Relaxed structures from a DFT study of Cd on Rh's site at the coherent twin boundary on (111) in Rh (Fm-3m)

They can include metastable forms and reference structures, such as a clean host or a free molecule. Learned potentials proposed many of the starting structures, and made any amorphous part.

A guest at one site (CdRh191), relaxed in r2SCAN:
192
Lattice="8.0634 -4.6554 0 0 9.3109 0 0 0 35.1183" pbc="T T T"
Rh 5.376 -3.104 2.183
Rh 1.343 -0.776 2.18
Rh 4.033 -0.776 2.18
Rh 6.721 -0.777 2.188
Rh 0 1.551 2.18
Rh 2.688 1.552 2.186
Rh 5.376 1.551 2.18
Rh 1.345 3.88 2.18
Rh 4.031 3.88 2.18
Rh 6.718 3.879 2.188
Rh 0 6.207 2.183
Rh 2.688 6.209 2.188
Rh 6.722 -3.876 4.38
Rh 5.371 -1.551 4.38
Rh 8.053 -1.546 4.365
Rh 1.343 0.775 4.378
Rh 4.033 0.775 4.378
Rh 6.717 0.78 4.38
Rh 2.688 3.105 4.378
Rh 5.386 3.11 4.365
Rh 1.342 5.427 4.38
Rh 4.034 5.427 4.38
Rh 2.688 7.747 4.365
Rh 0.005 7.759 4.38
Rh 2.688 -0.028 6.534
Rh 1.32 2.342 6.534
Rh 4.056 2.342 6.534
Rh 6.717 -2.325 6.567
Rh 0.009 0.005 6.575
Rh 5.367 0.005 6.575
Rh 8.06 0.001 6.567
Rh 6.722 2.33 6.567
Rh 2.688 4.646 6.575
Rh 5.379 4.656 6.567
Rh 1.345 6.98 6.567
Rh 4.031 6.98 6.567
Rh 5.376 -3.104 8.777
Rh 8.018 -3.108 8.777
Rh 4.058 -0.814 8.777
Rh 6.721 -0.777 8.777
Rh 5.422 1.548 8.777
Cd 2.688 1.552 8.777
Rh 1.325 3.921 8.777
Rh 4.051 3.921 8.777
Rh 6.718 3.879 8.777
Rh 0 6.207 8.777
Rh 2.688 6.209 8.777
Rh 1.317 8.497 8.777
Rh 6.717 -2.325 10.987
Rh 0.009 0.005 10.979
Rh 2.688 -0.028 11.021
Rh 5.367 0.005 10.979
Rh 8.06 0.001 10.987
Rh 1.32 2.342 11.021
Rh 4.056 2.342 11.021
Rh 6.722 2.33 10.987
Rh 2.688 4.646 10.979
Rh 5.379 4.656 10.987
Rh 1.345 6.98 10.987
Rh 4.031 6.98 10.987
Rh 6.722 -3.876 13.174
Rh 5.371 -1.551 13.174
Rh 8.053 -1.546 13.189
Rh 1.343 0.775 13.177
Rh 4.033 0.775 13.177
Rh 6.717 0.78 13.174
Rh 2.688 3.105 13.177
Rh 5.386 3.11 13.189
Rh 1.342 5.427 13.174
Rh 4.034 5.427 13.174
Rh 2.688 7.747 13.189
Rh 0.005 7.759 13.174
Rh 5.376 -3.104 15.372
Rh 1.343 -0.776 15.375
Rh 4.033 -0.776 15.375
Rh 6.721 -0.777 15.367
Rh 0 1.551 15.375
Rh 2.688 1.552 15.368
Rh 5.376 1.551 15.375
Rh 1.345 3.88 15.375
Rh 4.031 3.88 15.375
Rh 6.718 3.879 15.367
Rh 0 6.207 15.372
Rh 2.688 6.209 15.367
Rh 6.719 -2.327 17.566
Rh 0 0 17.565
Rh 2.688 0 17.565
Rh 5.376 0 17.565
Rh 8.063 0 17.566
Rh 1.344 2.328 17.565
Rh 4.031 2.328 17.565
Rh 6.72 2.328 17.566
Rh 2.688 4.656 17.565
Rh 5.377 4.656 17.566
Rh 1.344 6.982 17.566
Rh 4.031 6.982 17.566
Rh 6.72 -3.879 19.758
Rh 2.688 -1.552 19.759
Rh 5.376 -1.552 19.758
Rh 1.345 0.776 19.76
Rh 4.031 0.776 19.76
Rh 6.72 0.776 19.758
Rh 0 3.104 19.759
Rh 2.688 3.103 19.76
Rh 5.376 3.104 19.759
Rh 1.344 5.431 19.758
Rh 4.032 5.431 19.758
Rh 0 7.759 19.758
Rh 5.376 -3.104 21.954
Rh 1.344 -0.776 21.953
Rh 4.032 -0.776 21.953
Rh 6.719 -0.776 21.952
Rh 0 1.552 21.953
Rh 2.688 1.552 21.953
Rh 5.376 1.552 21.953
Rh 1.344 3.88 21.953
Rh 4.032 3.88 21.953
Rh 6.72 3.88 21.952
Rh 0 6.207 21.954
Rh 2.688 6.207 21.952
Rh 4.032 -2.328 24.138
Rh 6.72 -2.328 24.138
Rh 0 0 24.139
Rh 2.688 0 24.138
Rh 5.376 0 24.139
Rh 1.344 2.327 24.138
Rh 4.031 2.327 24.138
Rh 6.719 2.328 24.138
Rh 0 4.655 24.138
Rh 2.688 4.656 24.139
Rh 5.376 4.655 24.138
Rh 1.344 6.983 24.138
Rh 6.719 -3.879 26.336
Rh 2.688 -1.552 26.336
Rh 5.375 -1.552 26.336
Rh 1.344 0.776 26.336
Rh 4.032 0.776 26.336
Rh 6.72 0.776 26.336
Rh 0 3.104 26.336
Rh 2.688 3.104 26.336
Rh 5.376 3.104 26.336
Rh 1.343 5.431 26.336
Rh 4.032 5.431 26.336
Rh 0 7.759 26.336
Rh 4.032 -2.328 28.535
Rh 6.72 -2.328 28.535
Rh 0 0 28.534
Rh 2.688 0 28.535
Rh 5.376 0 28.534
Rh 1.344 2.327 28.535
Rh 4.031 2.327 28.535
Rh 6.719 2.328 28.535
Rh 0 4.655 28.535
Rh 2.688 4.656 28.534
Rh 5.376 4.655 28.535
Rh 1.344 6.983 28.535
Rh 5.376 -3.104 30.719
Rh 1.344 -0.776 30.719
Rh 4.032 -0.776 30.719
Rh 6.719 -0.776 30.721
Rh 0 1.552 30.719
Rh 2.688 1.552 30.72
Rh 5.376 1.552 30.719
Rh 1.344 3.88 30.719
Rh 4.032 3.88 30.719
Rh 6.72 3.88 30.721
Rh 0 6.207 30.719
Rh 2.688 6.207 30.721
Rh 6.72 -3.879 32.915
Rh 2.688 -1.552 32.914
Rh 5.376 -1.552 32.915
Rh 1.345 0.776 32.913
Rh 4.031 0.776 32.913
Rh 6.72 0.776 32.915
Rh 0 3.104 32.914
Rh 2.688 3.103 32.913
Rh 5.376 3.104 32.914
Rh 1.344 5.431 32.915
Rh 4.032 5.431 32.915
Rh 0 7.759 32.915
Rh 6.719 -2.327 35.107
Rh 0 0 35.108
Rh 2.688 0 35.108
Rh 5.376 0 35.108
Rh 8.063 0 35.107
Rh 1.344 2.328 35.108
Rh 4.031 2.328 35.108
Rh 6.72 2.328 35.107
Rh 2.688 4.656 35.108
Rh 5.377 4.656 35.107
Rh 1.344 6.982 35.107
Rh 4.031 6.982 35.107

A guest at one site (CdRh191), relaxed in r2SCAN:
192
Lattice="8.0634 -4.6554 0 0 9.3109 0 0 0 35.1183" pbc="T T T"
Rh 5.367 -3.099 2.17
Rh 1.344 -0.776 2.179
Rh 4.029 -0.773 2.185
Rh 6.718 -0.78 2.185
Rh 0 1.552 2.179
Rh 2.696 1.557 2.17
Rh 5.38 1.552 2.185
Rh 1.345 3.876 2.185
Rh 4.034 3.883 2.185
Rh 6.719 3.879 2.179
Rh 0 6.197 2.17
Rh 2.684 6.208 2.185
Rh 6.693 -3.864 4.338
Rh 1.37 0.791 4.338
Rh 0 7.728 4.338
Rh 5.37 -1.55 4.381
Rh 2.678 -1.546 4.392
Rh 4.036 0.78 4.381
Rh 6.721 0.77 4.381
Rh 0 3.093 4.392
Rh 2.693 3.105 4.381
Rh 5.385 3.109 4.392
Rh 1.342 5.426 4.381
Rh 4.028 5.435 4.381
Rh 4.032 -2.328 6.579
Rh 6.699 -2.293 6.578
Cd 0 0 6.58
Rh 2.729 0.001 6.578
Rh 5.376 0 6.575
Rh 4.032 2.328 6.579
Rh 6.7 2.292 6.578
Rh 1.365 2.363 6.578
Rh 0 4.655 6.579
Rh 2.688 4.655 6.575
Rh 5.335 4.656 6.578
Rh 1.364 6.947 6.578
Rh 5.382 -3.107 8.778
Rh 1.369 -0.791 8.826
Rh 4.034 -0.777 8.786
Rh 6.719 -0.773 8.786
Rh 2.682 1.548 8.778
Rh 0 1.581 8.826
Rh 5.374 1.55 8.786
Rh 1.344 3.882 8.786
Rh 4.029 3.879 8.786
Rh 6.694 3.865 8.826
Rh 0 6.214 8.778
Rh 2.69 6.206 8.786
Rh 4.033 -2.328 10.987
Rh 6.716 -2.325 10.994
Rh 0 0 10.978
Rh 2.692 0.002 10.994
Rh 5.376 0 10.988
Rh 1.348 2.33 10.994
Rh 4.031 2.327 10.987
Rh 6.719 2.323 10.994
Rh 0 4.657 10.987
Rh 2.688 4.655 10.988
Rh 5.371 4.658 10.994
Rh 1.344 6.978 10.994
Rh 6.72 -3.88 13.175
Rh 2.689 -1.553 13.178
Rh 5.376 -1.552 13.174
Rh 1.344 0.776 13.175
Rh 4.032 0.776 13.174
Rh 6.719 0.776 13.174
Rh 0 3.105 13.178
Rh 2.688 3.104 13.174
Rh 5.374 3.103 13.178
Rh 1.344 5.431 13.174
Rh 4.032 5.431 13.174
Rh 0 7.759 13.175
Rh 5.375 -3.103 15.369
Rh 1.344 -0.776 15.369
Rh 4.031 -0.775 15.37
Rh 6.719 -0.776 15.37
Rh 0 1.551 15.369
Rh 2.688 1.552 15.369
Rh 5.376 1.552 15.37
Rh 1.344 3.879 15.37
Rh 4.032 3.88 15.37
Rh 6.72 3.88 15.369
Rh 0 6.207 15.369
Rh 2.687 6.207 15.37
Rh 4.032 -2.328 17.563
Rh 6.72 -2.328 17.564
Rh 0 0 17.563
Rh 2.688 0 17.564
Rh 5.376 0 17.562
Rh 1.344 2.328 17.564
Rh 4.032 2.328 17.563
Rh 6.72 2.328 17.564
Rh 0 4.656 17.563
Rh 2.688 4.655 17.562
Rh 5.376 4.655 17.564
Rh 1.344 6.983 17.564
Rh 6.719 -3.879 19.756
Rh 2.688 -1.552 19.757
Rh 5.376 -1.552 19.756
Rh 1.344 0.776 19.756
Rh 4.032 0.776 19.756
Rh 6.719 0.776 19.756
Rh 0 3.103 19.757
Rh 2.688 3.104 19.756
Rh 5.376 3.104 19.757
Rh 1.344 5.431 19.756
Rh 4.032 5.431 19.756
Rh 0 7.759 19.756
Rh 5.376 -3.104 21.951
Rh 1.344 -0.776 21.951
Rh 4.032 -0.776 21.951
Rh 6.72 -0.776 21.951
Rh 0 1.552 21.951
Rh 2.688 1.552 21.951
Rh 5.376 1.552 21.951
Rh 1.344 3.88 21.951
Rh 4.032 3.879 21.951
Rh 6.719 3.879 21.951
Rh 0 6.207 21.951
Rh 2.688 6.207 21.951
Rh 4.032 -2.328 24.136
Rh 6.719 -2.328 24.136
Rh 0 0 24.136
Rh 2.688 0 24.136
Rh 5.376 0 24.136
Rh 1.344 2.328 24.136
Rh 4.032 2.328 24.136
Rh 6.72 2.328 24.136
Rh 0 4.655 24.136
Rh 2.688 4.655 24.136
Rh 5.376 4.655 24.136
Rh 1.344 6.983 24.136
Rh 6.72 -3.88 26.335
Rh 2.688 -1.552 26.334
Rh 5.376 -1.552 26.334
Rh 1.344 0.776 26.335
Rh 4.032 0.776 26.334
Rh 6.72 0.776 26.334
Rh 0 3.104 26.334
Rh 2.688 3.104 26.334
Rh 5.376 3.104 26.334
Rh 1.344 5.431 26.334
Rh 4.032 5.431 26.334
Rh 0 7.759 26.335
Rh 4.031 -2.327 28.534
Rh 6.719 -2.327 28.532
Rh 0 0 28.533
Rh 2.688 0 28.532
Rh 5.376 0 28.532
Rh 1.344 2.328 28.532
Rh 4.032 2.328 28.534
Rh 6.719 2.327 28.532
Rh 0 4.655 28.534
Rh 2.688 4.655 28.532
Rh 5.375 4.656 28.532
Rh 1.344 6.983 28.532
Rh 5.376 -3.104 30.718
Rh 1.343 -0.776 30.716
Rh 4.032 -0.776 30.719
Rh 6.719 -0.776 30.719
Rh 0 1.551 30.716
Rh 2.688 1.552 30.718
Rh 5.376 1.552 30.719
Rh 1.344 3.879 30.719
Rh 4.032 3.88 30.719
Rh 6.72 3.88 30.716
Rh 0 6.207 30.718
Rh 2.688 6.207 30.719
Rh 6.72 -3.88 32.912
Rh 2.688 -1.552 32.913
Rh 5.375 -1.552 32.913
Rh 1.344 0.776 32.912
Rh 4.032 0.777 32.913
Rh 6.72 0.775 32.913
Rh 0 3.103 32.913
Rh 2.689 3.104 32.913
Rh 5.376 3.104 32.913
Rh 1.344 5.43 32.913
Rh 4.031 5.432 32.913
Rh 0 7.759 32.912
Rh 4.033 -2.329 35.113
Rh 6.72 -2.326 35.103
Rh 0 0 35.106
Rh 2.689 -0.001 35.103
Rh 5.376 0 35.106
Rh 1.343 2.329 35.103
Rh 4.03 2.327 35.113
Rh 6.718 2.327 35.103
Rh 0 4.657 35.113
Rh 2.688 4.655 35.106
Rh 5.375 4.654 35.103
Rh 1.345 6.983 35.103

A guest at one site (CdRh191), relaxed in r2SCAN:
192
Lattice="8.0634 -4.6554 0 0 9.3109 0 0 0 35.1183" pbc="T T T"
Rh 8.037 -3.089 2.141
Rh 2.714 1.567 2.141
Rh 1.344 8.505 2.141
Rh 5.372 -3.1 2.186
Rh 4.022 -0.771 2.194
Rh 6.714 -0.775 2.186
Rh 5.379 1.556 2.186
Rh 1.344 3.869 2.194
Rh 4.037 3.88 2.186
Rh 6.729 3.885 2.194
Rh 0.002 6.202 2.186
Rh 2.686 6.202 2.186
Rh 5.375 -1.552 4.39
Rh 8.042 -1.515 4.39
Cd 1.344 0.776 4.382
Rh 4.074 0.776 4.39
Rh 6.72 0.776 4.39
Rh 2.709 3.14 4.39
Rh 5.376 3.104 4.39
Rh 8.042 3.067 4.39
Rh 1.344 5.431 4.39
Rh 4.032 5.431 4.39
Rh 6.677 5.431 4.39
Rh 2.709 7.722 4.39
Rh 4.037 -2.328 6.584
Rh 6.728 -2.333 6.575
Rh 2.71 -0.013 6.628
Rh 5.379 -0.004 6.584
Rh 4.023 2.323 6.575
Rh 6.714 2.327 6.584
Rh 1.344 2.353 6.628
Rh 8.042 4.643 6.628
Rh 0.002 4.66 6.584
Rh 2.686 4.66 6.584
Rh 5.372 4.651 6.584
Rh 1.344 6.993 6.575
Rh 8.061 -3.102 8.794
Rh 4.038 -0.779 8.802
Rh 6.724 -0.776 8.784
Rh 5.374 1.548 8.784
Rh 2.691 1.553 8.794
Rh 8.061 1.555 8.784
Rh 1.344 3.887 8.802
Rh 4.028 3.88 8.784
Rh 6.713 3.876 8.802
Rh 2.69 6.211 8.784
Rh 5.377 6.203 8.784
Rh 1.344 8.532 8.794
Rh 4.034 -2.328 10.987
Rh 6.719 -2.327 10.987
Rh 0 0 10.99
Rh 2.688 0 10.99
Rh 5.377 -0.001 10.987
Rh 1.344 2.328 10.99
Rh 4.033 2.328 10.987
Rh 6.718 2.327 10.987
Rh 0.001 4.657 10.987
Rh 2.687 4.657 10.987
Rh 5.374 4.654 10.987
Rh 1.344 6.982 10.987
Rh 6.719 -3.879 13.174
Rh 2.688 -1.553 13.174
Rh 5.375 -1.552 13.173
Rh 1.344 0.776 13.173
Rh 4.032 0.776 13.174
Rh 6.72 0.776 13.173
Rh -0.001 3.104 13.174
Rh 2.688 3.104 13.174
Rh 5.376 3.104 13.173
Rh 1.344 5.431 13.173
Rh 4.032 5.431 13.173
Rh 0 7.758 13.174
Rh 5.376 -3.103 15.368
Rh 1.344 -0.776 15.368
Rh 4.032 -0.776 15.368
Rh 6.719 -0.776 15.368
Rh 0 1.552 15.368
Rh 2.688 1.552 15.368
Rh 5.375 1.552 15.368
Rh 1.344 3.88 15.368
Rh 4.032 3.879 15.368
Rh 6.719 3.879 15.368
Rh 0.001 6.207 15.368
Rh 2.687 6.207 15.368
Rh 4.032 -2.328 17.561
Rh 6.719 -2.328 17.561
Rh 0 0 17.561
Rh 2.688 0 17.561
Rh 5.376 0 17.561
Rh 1.344 2.328 17.561
Rh 4.032 2.328 17.561
Rh 6.719 2.328 17.561
Rh 0 4.656 17.561
Rh 2.688 4.656 17.561
Rh 5.376 4.655 17.561
Rh 1.344 6.983 17.561
Rh 6.72 -3.88 19.754
Rh 2.688 -1.552 19.754
Rh 5.375 -1.552 19.755
Rh 1.344 0.776 19.755
Rh 4.032 0.776 19.754
Rh 6.72 0.776 19.755
Rh 0 3.104 19.754
Rh 2.688 3.104 19.754
Rh 5.376 3.104 19.755
Rh 1.344 5.431 19.755
Rh 4.032 5.431 19.755
Rh 0 7.759 19.754
Rh 5.376 -3.104 21.949
Rh 1.344 -0.776 21.949
Rh 4.032 -0.776 21.949
Rh 6.72 -0.776 21.949
Rh 0 1.552 21.949
Rh 2.688 1.552 21.949
Rh 5.376 1.552 21.949
Rh 1.344 3.88 21.949
Rh 4.032 3.879 21.949
Rh 6.719 3.879 21.949
Rh 0 6.207 21.949
Rh 2.688 6.207 21.949
Rh 4.032 -2.328 24.134
Rh 6.719 -2.328 24.134
Rh 0 0 24.134
Rh 2.688 0 24.134
Rh 5.376 0 24.134
Rh 1.344 2.327 24.134
Rh 4.032 2.328 24.134
Rh 6.719 2.328 24.134
Rh 0 4.656 24.134
Rh 2.688 4.656 24.134
Rh 5.376 4.655 24.134
Rh 1.344 6.983 24.134
Rh 6.719 -3.879 26.332
Rh 2.688 -1.552 26.332
Rh 5.375 -1.552 26.334
Rh 1.344 0.776 26.332
Rh 4.032 0.776 26.332
Rh 6.72 0.776 26.332
Rh 0 3.104 26.332
Rh 2.688 3.104 26.332
Rh 5.376 3.104 26.334
Rh 1.344 5.431 26.334
Rh 4.032 5.431 26.332
Rh 0 7.759 26.332
Rh 4.032 -2.328 28.531
Rh 6.719 -2.328 28.531
Rh 0.001 0 28.529
Rh 2.687 0 28.529
Rh 5.376 0 28.531
Rh 1.344 2.327 28.529
Rh 4.032 2.328 28.531
Rh 6.72 2.328 28.531
Rh 0 4.655 28.531
Rh 2.688 4.655 28.531
Rh 5.376 4.656 28.531
Rh 1.344 6.983 28.531
Rh 5.375 -3.103 30.716
Rh 1.344 -0.776 30.715
Rh 4.031 -0.776 30.716
Rh 6.719 -0.776 30.716
Rh 0 1.552 30.715
Rh 2.688 1.552 30.715
Rh 5.376 1.553 30.716
Rh 1.344 3.879 30.716
Rh 4.033 3.88 30.716
Rh 6.72 3.88 30.716
Rh 0 6.206 30.716
Rh 2.688 6.206 30.716
Rh 2.689 -1.552 32.907
Rh 5.377 -1.553 32.917
Rh 1.344 0.776 32.911
Rh 4.032 0.775 32.907
Rh 6.72 0.776 32.911
Rh 0 3.105 32.907
Rh 2.687 3.105 32.907
Rh 5.374 3.103 32.917
Rh 8.062 3.103 32.907
Rh 1.344 5.433 32.917
Rh 4.032 5.431 32.911
Rh 6.719 5.43 32.907
Rh 6.711 -2.323 35.092
Rh -0.001 0 35.101
Rh 2.689 0 35.101
Rh 5.373 0.004 35.108
Rh 8.062 -0.004 35.108
Rh 1.344 2.329 35.101
Rh 4.04 2.333 35.092
Rh 6.724 2.328 35.108
Rh 2.69 4.651 35.108
Rh 5.378 4.659 35.108
Rh 1.344 6.973 35.092
Rh 4.027 6.983 35.108

A guest at one site (CdRh191), relaxed in r2SCAN:
192
Lattice="8.0634 -4.6554 0 0 9.3109 0 0 0 35.1183" pbc="T T T"
Rh 0.009 0.005 0
Rh 5.366 0.005 0
Rh 2.688 4.645 0
Rh 5.376 -3.104 2.193
Rh 8.02 -3.104 2.193
Rh 4.053 -0.813 2.193
Rh 6.72 -0.776 2.193
Cd 2.688 1.552 2.193
Rh 5.419 1.552 2.193
Rh 1.323 3.917 2.193
Rh 4.053 3.917 2.193
Rh 6.719 3.879 2.193
Rh 0 6.207 2.193
Rh 2.688 6.207 2.193
Rh 1.322 8.498 2.193
Rh 5.381 -1.553 4.398
Rh 2.688 -1.541 4.388
Rh 1.318 0.761 4.439
Rh 4.057 0.761 4.439
Rh 6.723 0.772 4.398
Rh 0.01 3.098 4.388
Rh 2.688 3.133 4.439
Rh 5.366 3.098 4.388
Rh 8.058 3.103 4.398
Rh 1.346 5.436 4.398
Rh 4.03 5.436 4.398
Rh 6.716 5.427 4.398
Rh 4.034 -2.323 6.584
Rh 6.722 -2.331 6.584
Rh 2.688 0 6.591
Rh 5.386 -0.006 6.601
Rh 1.344 2.328 6.591
Rh 4.032 2.328 6.591
Rh 6.717 2.324 6.584
Rh 8.053 4.65 6.601
Rh 0.005 4.655 6.584
Rh 2.688 4.667 6.601
Rh 5.371 4.655 6.584
Rh 1.342 6.987 6.584
Rh 5.376 -3.104 8.787
Rh 1.344 -0.776 8.79
Rh 4.032 -0.776 8.79
Rh 6.718 -0.775 8.781
Rh -0.001 1.552 8.79
Rh 2.688 1.552 8.786
Rh 5.376 1.552 8.79
Rh 1.344 3.88 8.79
Rh 4.032 3.88 8.79
Rh 6.721 3.88 8.781
Rh 0 6.207 8.787
Rh 2.688 6.206 8.781
Rh 6.719 -2.327 10.985
Rh 0 0 10.986
Rh 2.688 0 10.986
Rh 5.376 0 10.986
Rh 8.062 0 10.985
Rh 1.344 2.328 10.986
Rh 4.032 2.328 10.986
Rh 6.72 2.329 10.985
Rh 2.688 4.655 10.986
Rh 5.377 4.656 10.985
Rh 1.344 6.982 10.985
Rh 4.031 6.982 10.985
Rh 6.719 -3.88 13.172
Rh 2.688 -1.552 13.17
Rh 5.376 -1.552 13.172
Rh 1.344 0.776 13.171
Rh 4.032 0.776 13.171
Rh 6.72 0.776 13.172
Rh 0 3.104 13.17
Rh 2.688 3.104 13.171
Rh 5.376 3.104 13.17
Rh 1.344 5.432 13.172
Rh 4.032 5.432 13.172
Rh 0 7.759 13.172
Rh 5.376 -3.104 15.367
Rh 1.344 -0.776 15.366
Rh 4.032 -0.776 15.366
Rh 6.719 -0.776 15.364
Rh 0 1.552 15.366
Rh 2.688 1.552 15.365
Rh 5.376 1.552 15.366
Rh 1.344 3.879 15.366
Rh 4.032 3.879 15.366
Rh 6.72 3.88 15.364
Rh 0 6.207 15.367
Rh 2.688 6.207 15.364
Rh 4.031 -2.328 17.559
Rh 6.72 -2.328 17.559
Rh 0 0 17.559
Rh 2.688 0 17.559
Rh 5.376 0 17.559
Rh 1.344 2.328 17.559
Rh 4.032 2.328 17.559
Rh 6.719 2.328 17.559
Rh 0 4.655 17.559
Rh 2.688 4.656 17.559
Rh 5.376 4.655 17.559
Rh 1.344 6.983 17.559
Rh 6.72 -3.88 19.752
Rh 2.688 -1.552 19.752
Rh 5.376 -1.552 19.752
Rh 1.344 0.776 19.752
Rh 4.032 0.776 19.752
Rh 6.719 0.776 19.752
Rh 0 3.104 19.752
Rh 2.688 3.104 19.752
Rh 5.376 3.104 19.752
Rh 1.344 5.431 19.752
Rh 4.031 5.431 19.752
Rh 0 7.759 19.752
Rh 5.376 -3.104 21.947
Rh 1.344 -0.776 21.947
Rh 4.032 -0.776 21.947
Rh 6.719 -0.776 21.947
Rh 0 1.552 21.947
Rh 2.688 1.552 21.946
Rh 5.376 1.552 21.947
Rh 1.344 3.88 21.947
Rh 4.032 3.88 21.947
Rh 6.72 3.88 21.947
Rh 0 6.207 21.947
Rh 2.688 6.207 21.947
Rh 4.032 -2.328 24.132
Rh 6.72 -2.328 24.132
Rh 0 0 24.132
Rh 2.688 0 24.132
Rh 5.376 0 24.132
Rh 1.344 2.328 24.132
Rh 4.032 2.328 24.132
Rh 6.72 2.328 24.132
Rh 0 4.655 24.132
Rh 2.688 4.655 24.132
Rh 5.376 4.655 24.132
Rh 1.344 6.983 24.132
Rh 6.719 -3.879 26.331
Rh 2.688 -1.552 26.331
Rh 5.375 -1.552 26.331
Rh 1.344 0.776 26.328
Rh 4.032 0.776 26.328
Rh 6.72 0.776 26.331
Rh 0 3.104 26.331
Rh 2.688 3.103 26.328
Rh 5.376 3.104 26.331
Rh 1.343 5.431 26.331
Rh 4.032 5.431 26.331
Rh 0 7.759 26.331
Rh 6.719 -2.327 28.529
Rh -0.001 0 28.529
Rh 2.688 0 28.528
Rh 5.376 0 28.529
Rh 8.062 0 28.529
Rh 1.344 2.328 28.528
Rh 4.031 2.328 28.528
Rh 6.72 2.329 28.529
Rh 2.688 4.656 28.529
Rh 5.377 4.656 28.529
Rh 1.344 6.982 28.529
Rh 4.031 6.982 28.529
Rh 5.376 -3.104 30.715
Rh 1.343 -0.776 30.711
Rh 4.033 -0.776 30.711
Rh 6.721 -0.777 30.721
Rh -0.001 1.551 30.711
Rh 2.688 1.552 30.714
Rh 5.376 1.551 30.711
Rh 1.344 3.881 30.711
Rh 4.031 3.881 30.711
Rh 6.718 3.879 30.721
Rh 0 6.207 30.715
Rh 2.688 6.209 30.721
Rh 6.722 -3.876 32.913
Rh 5.371 -1.551 32.913
Rh 8.055 -1.547 32.897
Rh 1.343 0.776 32.906
Rh 4.032 0.776 32.906
Rh 6.717 0.78 32.913
Rh 2.688 3.104 32.906
Rh 5.384 3.108 32.897
Rh 1.342 5.427 32.913
Rh 4.034 5.427 32.913
Rh 2.688 7.75 32.897
Rh 0.005 7.76 32.913
Rh 6.716 -2.324 35.108
Rh 2.688 -0.029 35.066
Rh 8.058 0.001 35.108
Rh 1.319 2.342 35.066
Rh 4.057 2.342 35.066
Rh 6.723 2.332 35.108
Rh 5.381 4.656 35.108
Rh 1.346 6.978 35.108
Rh 4.03 6.978 35.108
